Relaxed structures from a DFT study of InMe3 adsorbed on bare α-Al2O3(0001)

They can include metastable forms and reference structures, such as a clean host or a free molecule. Learned potentials proposed many of the starting structures, and made any amorphous part.

A slab (Al56C3H9InO84), relaxed in r2SCAN+rVV10 with the first 35 atoms held:
153
Lattice="12.5758 0 0 -6.2879 10.891 0 0 0 28" pbc="T T F"
Al 0.001 0 5
Al 8.085 1.556 5
Al 3.594 3.112 5
Al -0.897 4.668 5
Al 7.187 6.224 5
Al 2.696 7.78 5
Al -1.796 9.335 5
O 11.002 0.59 5.137
O 1.299 1.069 5.137
O 3.871 1.453 5.137
O 6.511 2.146 5.137
O 9.383 2.625 5.137
O -0.621 3.009 5.137
O 2.019 3.702 5.137
O 4.892 4.181 5.137
O 7.464 4.565 5.137
O -2.472 5.258 5.137
O 0.401 5.737 5.137
O 2.972 6.121 5.137
O 5.612 6.814 5.137
O -4.091 7.293 5.137
O -1.519 7.677 5.137
O 1.121 8.369 5.137
O 3.994 8.848 5.137
O 6.565 9.233 5.137
O -3.37 9.925 5.137
O -0.498 10.404 5.137
O 2.074 10.789 5.137
Al 5.391 1.038 6.002
Al 0.899 2.594 6.002
Al 8.984 4.149 6.002
Al 4.492 5.705 6.002
Al 0.001 7.261 6.002
Al -4.49 8.817 6.002
Al 3.594 10.373 6.002
Al 2.693 0.521 6.286
Al 10.777 2.07 6.284
Al 6.291 3.63 6.287
Al 1.803 5.182 6.282
Al -2.704 6.743 6.278
Al 5.394 8.299 6.287
Al 0.903 9.859 6.283
O 4.275 0.074 7.277
O 6.79 0.558 7.28
O 9.586 0.92 7.273
O -0.215 1.627 7.282
O 2.299 2.129 7.284
O 5.101 2.492 7.284
O 7.865 3.173 7.283
O 10.381 3.663 7.271
O 0.61 4.069 7.297
O 3.379 4.732 7.283
O 5.895 5.225 7.279
O 8.699 5.598 7.273
O -1.101 6.28 7.279
O 1.405 6.79 7.29
O 4.212 7.155 7.278
O 6.978 7.842 7.277
O -3.072 8.34 7.29
O -0.293 8.713 7.282
O 2.465 9.378 7.3
O 4.985 9.896 7.277
O -4.773 10.273 7.282
Al 12.569 0.002 8.178
Al 8.086 1.549 8.181
Al 3.598 3.118 8.186
Al -0.926 4.645 8.165
Al 7.188 6.219 8.172
Al 2.729 7.763 8.195
Al -1.801 9.372 8.178
Al 0.004 7.266 8.481
Al 5.392 1.052 8.594
Al 0.906 2.599 8.593
Al 8.967 4.126 8.614
Al 4.509 5.701 8.594
Al -4.501 8.829 8.614
Al 3.587 10.372 8.595
O 9.201 2.498 9.444
O -2.281 5.151 9.431
O 8.316 7.175 9.438
O 6.553 9.457 9.442
O 8.361 0.092 9.488
O 11.166 0.484 9.481
O 1.117 0.984 9.475
O 3.879 1.661 9.49
O 6.685 2.038 9.479
O -0.604 3.249 9.469
O 2.195 3.606 9.492
O 4.721 4.089 9.491
O 7.487 4.799 9.488
O 2.998 6.331 9.476
O 5.798 6.7 9.472
O -1.467 7.847 9.501
O 3.79 8.746 9.487
O -3.169 9.794 9.48
O -0.692 10.318 9.476
O 0.206 5.754 9.579
O 1.207 8.213 9.555
Al -2.723 6.718 10.311
Al 2.68 0.503 10.499
Al 10.755 2.091 10.488
Al 6.331 3.644 10.501
Al 1.834 5.184 10.533
Al 5.439 8.297 10.481
Al 0.885 9.884 10.523
Al 8.091 1.587 10.763
Al 3.61 3.107 10.766
Al -0.935 4.637 10.778
Al 7.222 6.237 10.773
Al 2.741 7.773 10.811
Al -1.821 9.354 10.783
Al -6.276 10.883 10.754
Al 0.069 7.269 11.083
O 6.964 0.466 11.639
O 9.6 1.146 11.637
O -0.404 1.53 11.612
O 2.476 2.009 11.632
O 5.127 2.708 11.638
O 7.715 3.109 11.593
O 10.498 3.576 11.586
O 0.607 4.247 11.628
O 3.225 4.631 11.647
O -1.294 6.247 11.59
O 1.592 6.668 11.61
O 4.26 7.359 11.642
O 6.843 7.776 11.559
O -2.981 8.212 11.625
O -0.301 8.883 11.589
O 2.304 9.312 11.626
O 5.176 9.782 11.626
O -4.762 10.452 11.591
O 6.109 5.131 11.651
O 8.783 5.793 11.686
O -2.197 10.865 11.655
Al 5.39 1.05 11.787
Al 0.898 2.589 11.778
Al 4.527 5.7 11.793
Al 3.603 10.381 11.762
Al -4.568 8.864 12.247
Al 8.974 4.069 12.287
In -2.596 6.821 13.223
C -4.549 8.646 14.223
C 9.038 4.194 14.264
H 7.095 9.191 14.437
H 8.689 3.191 14.549
H 10.017 4.298 14.741
H 7.854 7.665 14.681
H 8.346 4.884 14.759
H -3.764 9.149 14.792
H -0.819 6.292 15.134
C -1.642 7.003 15.105
H -1.26 8.019 15.19
H -2.354 6.796 15.899

The free adsorbate (C3H9In), relaxed in r2SCAN+rVV10:
13
C3H9In
In -0.009 -0.005 0.012
C 1.661 -0.944 -1.008
H 2.519 -1.073 -0.351
H 1.962 -0.337 -1.863
H 1.362 -1.921 -1.392
C -1.863 0.331 -1.062
H -1.996 -0.393 -1.865
H -1.843 1.328 -1.51
H -2.721 0.285 -0.392
C 0.194 0.606 2.082
H 0.42 -0.262 2.704
H 1.025 1.306 2.185
H -0.712 1.08 2.459
